Relaxed crystal structures

CeOBr2 (P63/mmc), relaxed in HSE06+D3:
{"group": "P6_3/mmc", "cell": {"a": 3.813, "c": 14.163}, "sites": [["Ce", "2b", 0, 0, 0.25], ["O", "2c", "1/3", "2/3", 0.25], ["Br", "4f", "1/3", "2/3", 0.6039]]}

CsIBr2 (P63/mmc), relaxed in HSE06+D3:
{"group": "P6_3/mmc", "cell": {"a": 6.377, "c": 8.765}, "sites": [["Cs", "2b", 0, 0, 0.25], ["I", "2c", "1/3", "2/3", 0.25], ["Br", "4f", "1/3", "2/3", 0.5567]]}

CsBr2Cl (P63/mmc), relaxed in HSE06+D3:
{"group": "P6_3/mmc", "cell": {"a": 6.074, "c": 8.035}, "sites": [["Cs", "2b", 0, 0, 0.25], ["Cl", "2c", "1/3", "2/3", 0.25], ["Br", "4f", "1/3", "2/3", 0.6013]]}

CsI2Cl (P63/mmc), relaxed in HSE06+D3:
{"group": "P6_3/mmc", "cell": {"a": 6.289, "c": 8.7}, "sites": [["Cs", "2b", 0, 0, 0.25], ["Cl", "2c", "1/3", "2/3", 0.25], ["I", "4f", "1/3", "2/3", 0.5918]]}

CsICl2 (P63/mmc), relaxed in HSE06+D3:
{"group": "P6_3/mmc", "cell": {"a": 6.274, "c": 8.439}, "sites": [["Cs", "2b", 0, 0, 0.25], ["I", "2c", "1/3", "2/3", 0.25], ["Cl", "4f", "1/3", "2/3", 0.5498]]}

CsBrCl2 (P63/mmc), relaxed in HSE06+D3:
{"group": "P6_3/mmc", "cell": {"a": 6.028, "c": 8.075}, "sites": [["Cs", "2b", 0, 0, 0.25], ["Br", "2c", "1/3", "2/3", 0.25], ["Cl", "4f", "1/3", "2/3", 0.5452]]}

RbBrCl2 (P63/mmc), relaxed in HSE06+D3:
{"group": "P6_3/mmc", "cell": {"a": 5.83, "c": 7.997}, "sites": [["Rb", "2b", 0, 0, 0.25], ["Br", "2c", "1/3", "2/3", 0.25], ["Cl", "4f", "1/3", "2/3", 0.5482]]}

CsCl3 (P63/mmc), relaxed in HSE06+D3:
{"group": "P6_3/mmc", "cell": {"a": 5.891, "c": 7.894}, "sites": [["Cs", "2b", 0, 0, 0.25], ["Cl", "2c", "1/3", "2/3", 0.25], ["Cl", "4f", "1/3", "2/3", 0.5375]]}

CsBr3 (P63/mmc), relaxed in HSE06+D3:
{"group": "P6_3/mmc", "cell": {"a": 6.18, "c": 8.125}, "sites": [["Cs", "2b", 0, 0, 0.25], ["Br", "2c", "1/3", "2/3", 0.25], ["Br", "4f", "1/3", "2/3", 0.568]]}

CsAuI2 (P63/mmc), relaxed in HSE06+D3:
{"group": "P6_3/mmc", "cell": {"a": 6.549, "c": 8.717}, "sites": [["Cs", "2b", 0, 0, 0.25], ["Au", "2c", "1/3", "2/3", 0.25], ["I", "4f", "1/3", "2/3", 0.5441]]}

TiOCl2 (P63/mmc), relaxed in HSE06+D3:
{"group": "P6_3/mmc", "cell": {"a": 3.388, "c": 14.836}, "sites": [["O", "2b", 0, 0, 0.25], ["Ti", "2c", "1/3", "2/3", 0.25], ["Cl", "4f", "1/3", "2/3", 0.1013]]}

CsCl3 (Pnma), relaxed in HSE06+D3:
{"group": "Pnma", "cell": {"a": 9.177, "b": 6.249, "c": 9.198}, "sites": [["Cs", "4c", 0.1877, 0.25, 0.0568], ["Cl", "4c", 0.1121, 0.25, 0.5764], ["Cl", "4c", 0.3153, 0.25, 0.3983], ["Cl", "4c", 0.4451, 0.25, 0.7646]]}

CsCl3 (R-3m), relaxed in HSE06+D3:
{"group": "R-3m", "cell": {"a": 6.141, "c": 11.379}, "sites": [["Cs", "3a", 0, 0, 0], ["Cl", "3b", 0, 0, 0.5], ["Cl", "6c", 0, 0, 0.3009]]}
